Relaxed structures from a DFT study of cyclo[CH(SiCl3)CHCHCHCH] adsorbed on Sc/Si-terminated ScSi(010) (axes c < a < b)

They can include metastable forms and reference structures, such as a clean host or a free molecule. Learned potentials proposed many of the starting structures, and made any amorphous part.

A slab (C5Cl3H5Sc32Si33), relaxed in rev-vdW-DF2 with the first 32 atoms held:
78
Lattice="10.8048 0 0 -0.896 10.7675 0 0 0 27.5" pbc="T T F"
Sc 0.619 0.673 6
Sc 6.022 0.673 6
Sc 3.096 3.365 6
Sc 8.499 3.365 6
Sc 0.171 6.057 6
Sc 5.574 6.057 6
Sc 2.648 8.749 6
Sc 8.051 8.749 6
Si 3.321 0.673 6.562
Si 8.723 0.673 6.562
Si 0.395 3.365 6.562
Si 5.798 3.365 6.562
Si 2.873 6.057 6.562
Si 8.275 6.057 6.562
Si -0.053 8.749 6.562
Si 5.35 8.749 6.562
Si 4.559 2.019 8.182
Si 9.961 2.019 8.182
Si 1.634 4.711 8.182
Si 7.036 4.711 8.182
Si 4.111 7.403 8.182
Si 9.514 7.403 8.182
Si 1.186 10.095 8.182
Si 6.588 10.095 8.182
Sc 1.858 2.019 8.744
Sc 7.26 2.019 8.744
Sc 4.335 4.711 8.744
Sc 9.738 4.711 8.744
Sc 1.41 7.403 8.744
Sc 6.812 7.403 8.744
Sc 3.887 10.095 8.744
Sc 9.289 10.095 8.744
Sc 4.552 2.027 10.927
Sc 1.634 4.716 10.944
Sc 7.035 4.707 10.945
Sc 4.102 7.399 10.945
Sc 9.516 7.389 10.923
Sc 1.19 10.096 10.933
Sc 6.595 10.104 10.945
Sc 9.948 2.011 10.963
Si 1.841 2.019 11.495
Si 7.264 2.026 11.523
Si 4.336 4.721 11.506
Si 9.734 4.702 11.516
Si 1.413 7.403 11.51
Si 6.8 7.397 11.471
Si 3.891 10.092 11.476
Si 9.3 10.097 11.491
Si 8.068 8.705 13.012
Si 0.599 0.669 13.14
Si 5.968 0.694 13.076
Si 3.085 3.371 13.168
Si 8.496 3.365 13.173
Si 0.179 6.042 13.162
Si 5.58 6.084 13.17
Si 2.685 8.754 13.161
Sc 3.303 0.676 13.562
Sc 0.386 3.343 13.604
Sc 5.782 3.38 13.589
Sc 2.882 6.065 13.595
Sc -0.025 8.736 13.611
Sc 5.432 8.822 13.638
Sc 8.278 6.084 13.653
Sc 8.617 0.564 13.976
H 8.807 9.693 14.965
C 6.752 10.017 15.764
H 6.167 9.104 15.974
C 8.247 10.035 15.974
C 7.167 0.56 16.142
H 6.118 0.842 16.181
C 9.464 0.691 16.283
Cl 0.249 8.562 16.308
C 8.247 1.399 16.424
Cl 8.172 6.749 16.403
H 10.46 1.054 16.527
H 8.173 2.46 16.661
Si 9.018 8.64 16.977
Cl 8.916 8.79 19.031

A slab (C5Cl3H5Sc32Si33), relaxed in rev-vdW-DF2 with the first 32 atoms held:
78
Lattice="10.8048 0 0 -0.896 10.7675 0 0 0 27.5" pbc="T T F"
Sc 0.619 0.673 6
Sc 6.022 0.673 6
Sc 3.096 3.365 6
Sc 8.499 3.365 6
Sc 0.171 6.057 6
Sc 5.574 6.057 6
Sc 2.648 8.749 6
Sc 8.051 8.749 6
Si 3.321 0.673 6.562
Si 8.723 0.673 6.562
Si 0.395 3.365 6.562
Si 5.798 3.365 6.562
Si 2.873 6.057 6.562
Si 8.275 6.057 6.562
Si -0.053 8.749 6.562
Si 5.35 8.749 6.562
Si 4.559 2.019 8.182
Si 9.961 2.019 8.182
Si 1.634 4.711 8.182
Si 7.036 4.711 8.182
Si 4.111 7.403 8.182
Si 9.514 7.403 8.182
Si 1.186 10.095 8.182
Si 6.588 10.095 8.182
Sc 1.858 2.019 8.744
Sc 7.26 2.019 8.744
Sc 4.335 4.711 8.744
Sc 9.738 4.711 8.744
Sc 1.41 7.403 8.744
Sc 6.812 7.403 8.744
Sc 3.887 10.095 8.744
Sc 9.289 10.095 8.744
Sc 9.955 2.03 10.917
Sc 1.631 4.713 10.934
Sc 7.039 4.712 10.931
Sc 4.12 7.401 10.93
Sc 6.579 10.097 10.932
Sc 4.552 2.006 10.955
Sc 9.527 7.41 10.951
Sc 1.185 10.095 10.95
Si 1.865 2.024 11.507
Si 7.242 2.013 11.497
Si 4.333 4.697 11.501
Si 9.741 4.726 11.501
Si 1.415 7.406 11.51
Si 6.827 7.404 11.504
Si 3.884 10.099 11.528
Si 9.284 10.091 11.474
Si 0.556 0.698 13.04
Si 5.584 6.042 13.138
Si 2.689 8.718 13.102
Si 5.993 0.678 13.166
Si 3.1 3.349 13.153
Si 8.493 3.374 13.158
Si 0.17 6.086 13.169
Si 8.087 8.758 13.167
Sc 8.698 0.681 13.555
Sc 0.39 3.371 13.574
Sc 5.799 3.357 13.591
Sc 2.877 6.049 13.608
Sc 8.281 6.063 13.589
Sc 5.372 8.742 13.607
Sc 0.052 8.872 13.726
Sc 3.168 0.539 13.956
C 0.964 10.094 15.751
H 0.75 1.323 15.9
C 1.702 0.8 15.952
H 0.072 9.508 16.07
Cl 2.649 6.359 16.249
Cl 5.327 8.503 16.227
C 3.933 0.331 16.287
C 2.936 1.356 16.272
H 3.131 2.424 16.378
C 2.22 9.838 16.61
H 4.932 0.491 16.695
Si 3.289 8.313 16.802
H 1.907 9.878 17.69
Cl 3.523 8.041 18.847

A slab (C5Cl3H5Sc32Si33), relaxed in rev-vdW-DF2 with the first 32 atoms held:
78
Lattice="10.8048 0 0 -0.896 10.7675 0 0 0 27.5" pbc="T T F"
Sc 0.619 0.673 6
Sc 6.022 0.673 6
Sc 3.096 3.365 6
Sc 8.499 3.365 6
Sc 0.171 6.057 6
Sc 5.574 6.057 6
Sc 2.648 8.749 6
Sc 8.051 8.749 6
Si 3.321 0.673 6.562
Si 8.723 0.673 6.562
Si 0.395 3.365 6.562
Si 5.798 3.365 6.562
Si 2.873 6.057 6.562
Si 8.275 6.057 6.562
Si -0.053 8.749 6.562
Si 5.35 8.749 6.562
Si 4.559 2.019 8.182
Si 9.961 2.019 8.182
Si 1.634 4.711 8.182
Si 7.036 4.711 8.182
Si 4.111 7.403 8.182
Si 9.514 7.403 8.182
Si 1.186 10.095 8.182
Si 6.588 10.095 8.182
Sc 1.858 2.019 8.744
Sc 7.26 2.019 8.744
Sc 4.335 4.711 8.744
Sc 9.738 4.711 8.744
Sc 1.41 7.403 8.744
Sc 6.812 7.403 8.744
Sc 3.887 10.095 8.744
Sc 9.289 10.095 8.744
Sc 4.569 2.009 10.917
Sc 9.944 2.025 10.948
Sc 1.625 4.72 10.915
Sc 7.053 4.703 10.94
Sc 4.103 7.419 10.946
Sc 9.522 7.397 10.936
Sc 1.194 10.079 10.942
Sc 6.581 10.104 10.949
Si 4.351 4.729 11.45
Si 1.84 2.001 11.452
Si 7.255 2.024 11.546
Si 9.741 4.701 11.53
Si 1.421 7.4 11.529
Si 6.812 7.404 11.49
Si 3.882 10.099 11.543
Si 9.288 10.097 11.496
Si 3.095 3.366 12.924
Si 0.623 0.675 13.129
Si 5.577 6.053 13.114
Si 8.058 8.742 13.123
Si 6.011 0.681 13.168
Si 8.497 3.37 13.198
Si 0.174 6.054 13.164
Si 2.643 8.749 13.196
Sc 8.269 6.063 13.589
Sc -0.059 8.754 13.591
Sc 8.73 0.663 13.702
Sc 3.3 0.78 13.67
Sc 0.506 3.362 13.676
Sc 5.682 3.382 13.676
Sc 2.888 5.948 13.68
Sc 5.361 8.733 13.689
C 3.142 2.301 16.004
C 1.941 3.057 15.978
C 4.237 3.207 15.99
C 2.291 4.439 15.96
C 3.711 4.529 15.964
H 1.599 5.266 16.138
H 4.295 5.44 16.114
Cl 8.662 0.515 16.24
H 3.213 1.231 16.237
H 0.945 2.644 16.178
H 5.272 2.927 16.224
Cl 5.509 8.667 16.226
Si 6.421 0.155 16.871
Cl 5.945 10.549 18.917

A slab (C5Cl3H5Sc32Si33), relaxed in rev-vdW-DF2 with the first 32 atoms held:
78
Lattice="10.8048 0 0 -0.896 10.7675 0 0 0 27.5" pbc="T T F"
Sc 0.619 0.673 6
Sc 6.022 0.673 6
Sc 3.096 3.365 6
Sc 8.499 3.365 6
Sc 0.171 6.057 6
Sc 5.574 6.057 6
Sc 2.648 8.749 6
Sc 8.051 8.749 6
Si 3.321 0.673 6.562
Si 8.723 0.673 6.562
Si 0.395 3.365 6.562
Si 5.798 3.365 6.562
Si 2.873 6.057 6.562
Si 8.275 6.057 6.562
Si -0.053 8.749 6.562
Si 5.35 8.749 6.562
Si 4.559 2.019 8.182
Si 9.961 2.019 8.182
Si 1.634 4.711 8.182
Si 7.036 4.711 8.182
Si 4.111 7.403 8.182
Si 9.514 7.403 8.182
Si 1.186 10.095 8.182
Si 6.588 10.095 8.182
Sc 1.858 2.019 8.744
Sc 7.26 2.019 8.744
Sc 4.335 4.711 8.744
Sc 9.738 4.711 8.744
Sc 1.41 7.403 8.744
Sc 6.812 7.403 8.744
Sc 3.887 10.095 8.744
Sc 9.289 10.095 8.744
Sc 4.556 2.019 10.937
Sc 9.964 2.016 10.941
Sc 1.638 4.692 10.928
Sc 7.039 4.729 10.938
Sc 4.111 7.402 10.928
Sc 6.584 10.109 10.927
Sc 9.515 7.404 10.954
Sc 1.179 10.078 10.955
Si 1.856 2.002 11.51
Si 7.261 2.031 11.496
Si 4.335 4.709 11.499
Si 9.742 4.705 11.494
Si 1.413 7.39 11.5
Si 6.809 7.416 11.495
Si 3.881 10.091 11.507
Si 9.289 10.097 11.499
Si 0.625 0.634 13.122
Si 6.032 0.687 13.147
Si 8.478 3.41 13.105
Si 0.214 5.995 13.087
Si 2.634 8.722 13.143
Si 8.007 8.804 13.083
Si 3.089 3.355 13.156
Si 5.589 6.072 13.158
Sc 5.792 3.383 13.577
Sc 2.884 6.039 13.588
Sc 5.339 8.762 13.585
Sc 3.321 0.648 13.67
Sc 8.738 0.71 13.668
Sc 0.373 3.299 13.678
Sc 8.334 6.148 13.725
Sc -0.123 8.662 13.775
Cl 9.287 7.182 15.773
H 8.01 1.905 15.937
H 9.913 3.823 15.945
C 9.076 1.722 16.106
C 10.107 2.754 16.092
Si 0.558 10.098 16.067
Cl 3.375 0.573 16.203
C 9.641 0.532 16.499
C 0.498 2.182 16.453
H 1.441 2.702 16.619
H 8.223 10.359 16.682
C 0.283 0.747 16.782
Cl 0.935 8.96 17.836
H 0.489 0.584 17.86

A slab (C5Cl3H5Sc32Si33), relaxed in rev-vdW-DF2 with the first 32 atoms held:
78
Lattice="10.8048 0 0 -0.896 10.7675 0 0 0 27.5" pbc="T T F"
Sc 0.619 0.673 6
Sc 6.022 0.673 6
Sc 3.096 3.365 6
Sc 8.499 3.365 6
Sc 0.171 6.057 6
Sc 5.574 6.057 6
Sc 2.648 8.749 6
Sc 8.051 8.749 6
Si 3.321 0.673 6.562
Si 8.723 0.673 6.562
Si 0.395 3.365 6.562
Si 5.798 3.365 6.562
Si 2.873 6.057 6.562
Si 8.275 6.057 6.562
Si -0.053 8.749 6.562
Si 5.35 8.749 6.562
Si 4.559 2.019 8.182
Si 9.961 2.019 8.182
Si 1.634 4.711 8.182
Si 7.036 4.711 8.182
Si 4.111 7.403 8.182
Si 9.514 7.403 8.182
Si 1.186 10.095 8.182
Si 6.588 10.095 8.182
Sc 1.858 2.019 8.744
Sc 7.26 2.019 8.744
Sc 4.335 4.711 8.744
Sc 9.738 4.711 8.744
Sc 1.41 7.403 8.744
Sc 6.812 7.403 8.744
Sc 3.887 10.095 8.744
Sc 9.289 10.095 8.744
Sc 4.544 2.032 10.913
Sc 9.968 2.015 10.946
Sc 1.654 4.705 10.943
Sc 7.043 4.725 10.936
Sc 9.52 7.409 10.933
Sc 1.159 10.091 10.936
Sc 6.583 10.09 10.934
Sc 4.125 7.397 10.954
Si 1.849 2.01 11.532
Si 7.271 2.032 11.489
Si 4.355 4.71 11.529
Si 9.747 4.706 11.489
Si 1.427 7.404 11.499
Si 6.816 7.409 11.52
Si 3.854 10.086 11.451
Si 9.28 10.106 11.516
Si 5.946 0.692 12.954
Si 8.522 3.369 13.128
Si 8.089 8.732 13.115
Si 0.56 0.67 13.184
Si 3.111 3.368 13.185
Si 0.19 6.05 13.157
Si 5.593 6.069 13.203
Si 2.678 8.756 13.156
Sc 3.293 0.668 13.649
Sc 5.846 3.312 13.641
Sc 0.396 3.363 13.597
Sc 2.884 6.069 13.6
Sc 8.3 6.053 13.575
Sc -0.036 8.739 13.582
Sc 5.437 8.88 13.711
Sc 8.502 0.612 13.858
H 5.447 0.016 15.128
C 6.471 9.923 15.767
C 6.94 1.454 15.855
C 6.221 0.131 15.963
H 6.356 8.861 16.048
H 6.442 2.4 16.116
C 7.679 10.616 16.197
C 8.303 1.217 16.25
Cl 3.177 0.773 16.427
H 8.624 10.139 16.449
H 9.017 1.998 16.512
Si 4.052 10.672 17.336
Cl 3.595 8.666 17.598
Cl 5.135 0.815 19.173
